Relaxed structures: Im-3m Nb(110) on P63/mmc Al5C3N(0001)

6 cells of Nb(110) on 5 of Al5C3N(0001), with [1-1-1] along [1-100]; the film is strained by +2.9% and +0.9% in the plane and −2.9% along its normal. The learned potential PET-MAD placed the film on the substrate, for up to three pairs of terminations. DFT then relaxed up to 6 Å on each side of the interface, with the rest of the substrate held and the rest of the film rigid, and the same atoms of each slab alone.

The interface (Al50C30N10Nb30), relaxed in r2SCAN+rVV10:
120
Lattice="0 5.7543 0 -8.3056 -2.8772 0 0 0 43.2" pbc="T T F"
N -6.642 -0.003 6.596
N -3.32 -0.003 6.596
N -8.303 2.874 6.596
N -4.981 2.874 6.596
N -1.659 2.874 6.596
Al -6.643 -1.921 6.736
Al -8.304 0.956 6.736
Al -4.982 0.956 6.736
Al -1.66 0.956 6.736
Al -3.321 3.833 6.736
Al -6.643 -0.004 8.627
Al -3.321 -0.004 8.627
Al -8.304 2.873 8.627
Al -4.982 2.873 8.627
Al -1.66 2.873 8.627
C -6.642 -1.922 8.947
C -8.303 0.955 8.947
C -4.981 0.955 8.947
C -1.659 0.955 8.947
C -3.32 3.833 8.947
Al -6.644 -1.918 10.859
Al -4.983 0.959 10.859
Al -1.661 0.959 10.859
Al -3.322 3.836 10.859
Al 0 3.836 10.859
C -6.644 0 11.849
C -3.322 0 11.849
C 0 0 11.849
C -4.983 2.877 11.849
C -1.661 2.877 11.849
Al -4.983 -0.959 12.84
Al -6.644 1.918 12.84
Al -3.322 1.918 12.84
Al 0 1.918 12.84
Al -1.661 4.795 12.84
C -4.983 -0.959 14.756
C -6.644 1.918 14.756
C -3.322 1.918 14.756
C 0 1.918 14.756
C -1.661 4.795 14.756
Al -6.644 0 15.048
Al -3.322 0 15.048
Al 0 0 15.048
Al -4.983 2.877 15.048
Al -1.661 2.877 15.048
Al -4.983 -0.959 17.038
N -6.644 0 17.038
N -3.322 0 17.038
N 0 0 17.038
Al -6.644 1.918 17.038
Al -3.322 1.918 17.038
Al 0 1.918 17.038
N -4.983 2.877 17.038
N -1.661 2.877 17.038
Al -1.661 4.795 17.038
Al -6.644 0 19.028
Al -3.322 0 19.028
Al 0 0 19.028
Al -4.983 2.877 19.028
Al -1.661 2.877 19.028
C -4.983 -0.959 19.32
C -6.644 1.918 19.32
C -3.322 1.918 19.32
C 0 1.918 19.32
C -1.661 4.795 19.32
Al -4.972 -0.967 21.24
Al -6.64 1.903 21.233
Al -3.325 1.941 21.245
Al -0.001 1.911 21.23
Al -1.675 4.794 21.239
C -6.64 -0.008 22.219
C -0.008 -0.001 22.208
C -1.668 2.89 22.242
C -3.318 -0.008 22.251
C -4.972 2.873 22.267
Al -6.665 -1.94 23.201
Al -4.965 0.924 23.235
Al -8.298 0.967 23.199
Al -1.673 0.98 23.221
Al -3.325 3.852 23.306
C -6.694 -1.959 25.112
C -8.266 0.977 25.116
C -1.677 1.014 25.14
C -4.977 0.882 25.163
C -3.344 3.828 25.287
Al -6.649 -0.059 25.371
Al -0.062 0.001 25.401
Al -5.061 2.802 25.415
Al -1.629 2.918 25.441
Al -3.294 0.013 25.536
Nb -6.949 -1.885 27.503
Nb -7.941 1.06 27.496
Nb -5.111 0.659 27.563
Nb -1.399 1.249 27.557
Nb -2.2 4.413 27.767
Nb -4.386 3.338 27.907
Nb -3.298 1.084 29.921
Nb -6.099 -0.782 30.043
Nb -0.503 0.059 29.976
Nb -6.114 2.068 29.977
Nb -0.538 2.908 30.022
Nb -3.315 3.972 30.23
Nb -7.463 -1.791 32.244
Nb -4.695 0.127 32.244
Nb -7.463 1.086 32.244
Nb -1.926 2.045 32.244
Nb -4.695 3.004 32.244
Nb -1.926 4.923 32.244
Nb -6.082 -0.832 34.538
Nb -0.545 0.127 34.538
Nb -3.313 1.086 34.538
Nb -6.082 2.045 34.538
Nb -0.545 3.004 34.538
Nb -3.313 3.963 34.538
Nb -7.47 -1.795 36.707
Nb -4.701 0.124 36.707
Nb -7.47 1.083 36.707
Nb -1.932 2.042 36.707
Nb -4.701 3.001 36.707
Nb -1.932 4.919 36.707

The strained slab of Im-3m Nb(110) alone (Nb30), relaxed in r2SCAN+rVV10:
30
Lattice="0 5.7543 0 -8.3056 -2.8772 0 0 0 22.4" pbc="T T F"
Nb -7.129 -1.764 6.783
Nb -4.361 0.153 6.781
Nb -7.129 1.113 6.782
Nb -1.591 2.071 6.781
Nb -4.362 3.033 6.782
Nb -1.593 4.95 6.783
Nb -5.738 -0.798 8.945
Nb -0.201 0.16 8.945
Nb -2.969 1.12 8.944
Nb -5.738 2.078 8.945
Nb -0.201 3.037 8.945
Nb -2.969 3.997 8.944
Nb -7.114 -1.75 11.203
Nb -4.346 0.168 11.203
Nb -7.114 1.127 11.203
Nb -1.577 2.086 11.203
Nb -4.346 3.046 11.203
Nb -1.577 4.964 11.203
Nb -5.733 -0.791 13.496
Nb -0.196 0.168 13.496
Nb -2.964 1.127 13.496
Nb -5.733 2.086 13.496
Nb -0.196 3.045 13.496
Nb -2.964 4.004 13.496
Nb -7.12 -1.753 15.666
Nb -4.352 0.165 15.666
Nb -7.12 1.124 15.666
Nb -1.583 2.083 15.666
Nb -4.352 3.042 15.666
Nb -1.583 4.96 15.666

The interface (Al50C30N10Nb30), relaxed in r2SCAN+rVV10:
120
Lattice="0 5.7543 0 -8.3056 -2.8772 0 0 0 43.2" pbc="T T F"
Al -6.645 -0.001 6.596
Al -3.323 -0.001 6.596
Al -4.984 2.876 6.596
Al -1.662 2.876 6.596
Al -0.001 5.753 6.596
C -4.984 -0.96 6.839
C -6.645 1.917 6.839
C -3.323 1.917 6.839
C -0.001 1.917 6.839
C -1.662 4.794 6.839
Al -8.302 -0.961 8.781
Al -4.98 -0.961 8.781
Al -6.641 1.916 8.781
Al -3.319 1.916 8.781
Al -1.658 4.793 8.781
C -6.644 -0.002 9.787
C -3.321 -0.002 9.787
C -4.983 2.875 9.787
C -1.66 2.875 9.787
C 0.001 5.753 9.787
Al -6.644 -1.919 10.772
Al -4.983 0.958 10.772
Al -1.661 0.958 10.772
Al -3.322 3.835 10.772
Al 0 3.835 10.772
C -6.644 -1.918 12.686
C -4.983 0.959 12.686
C -1.661 0.959 12.686
C -3.322 3.836 12.686
C 0 3.836 12.686
Al -6.644 0 12.978
Al -3.322 0 12.978
Al 0 0 12.978
Al -4.983 2.877 12.978
Al -1.661 2.877 12.978
Al -6.644 -1.918 14.968
N -6.644 0 14.968
N -3.322 0 14.968
N 0 0 14.968
Al -4.983 0.959 14.968
Al -1.661 0.959 14.968
N -4.983 2.877 14.968
N -1.661 2.877 14.968
Al -3.322 3.836 14.968
Al 0 3.836 14.968
Al -6.644 0 16.959
Al -3.322 0 16.959
Al 0 0 16.959
Al -4.983 2.877 16.959
Al -1.661 2.877 16.959
C -6.644 -1.918 17.25
C -4.983 0.959 17.25
C -1.661 0.959 17.25
C -3.322 3.836 17.25
C 0 3.836 17.25
Al -6.644 -1.918 19.166
Al -4.983 0.959 19.166
Al -1.661 0.959 19.166
Al -3.322 3.836 19.166
Al 0 3.836 19.166
C -6.644 0 20.157
C -3.322 0 20.157
C 0 0 20.157
C -4.983 2.877 20.157
C -1.661 2.877 20.157
Al -4.99 -0.966 21.131
Al -8.297 -0.959 21.167
Al -6.654 1.926 21.154
Al -3.333 1.915 21.161
Al -1.663 4.784 21.153
C -4.996 -0.973 23.025
C -8.297 -0.958 23.098
C -6.672 1.933 23.067
C -3.344 1.898 23.086
C -1.673 4.769 23.072
Al -6.611 0.02 23.367
Al -3.349 -0.041 23.351
Al -0.03 -0.01 23.386
Al -5.012 2.888 23.376
Al -1.675 2.854 23.382
Al -8.252 -0.924 25.257
N -3.346 -0.055 25.322
N -6.598 0.046 25.344
Al -3.358 1.839 25.252
Al -6.686 1.946 25.341
Al -1.718 4.763 25.317
Al -4.988 -0.985 25.393
N -0.055 0.006 25.437
N -1.672 2.823 25.431
N -5.011 2.875 25.385
Nb -3.327 -0.125 27.628
Nb -6.136 0.354 27.679
Nb -3.13 2.732 27.809
Nb -5.867 3.324 27.813
Nb -0.456 4.541 27.764
Nb -0.607 1.515 27.895
Nb -4.691 -1.306 30.02
Nb -7.477 -0.391 29.998
Nb -1.929 0.656 30
Nb -4.692 1.557 30.02
Nb -7.452 2.501 30.014
Nb -1.927 3.533 30.013
Nb -3.344 -0.365 32.233
Nb -6.113 0.594 32.233
Nb -0.576 1.553 32.233
Nb -3.344 2.512 32.233
Nb -6.113 3.471 32.233
Nb -0.576 4.431 32.233
Nb -4.731 -1.324 34.527
Nb -7.5 -0.365 34.527
Nb -1.963 0.594 34.527
Nb -4.731 1.553 34.527
Nb -7.5 2.512 34.527
Nb -1.963 3.471 34.527
Nb -3.35 -0.368 36.697
Nb -6.119 0.591 36.697
Nb -0.582 1.55 36.697
Nb -3.35 2.509 36.697
Nb -6.119 3.468 36.697
Nb -0.582 4.427 36.697
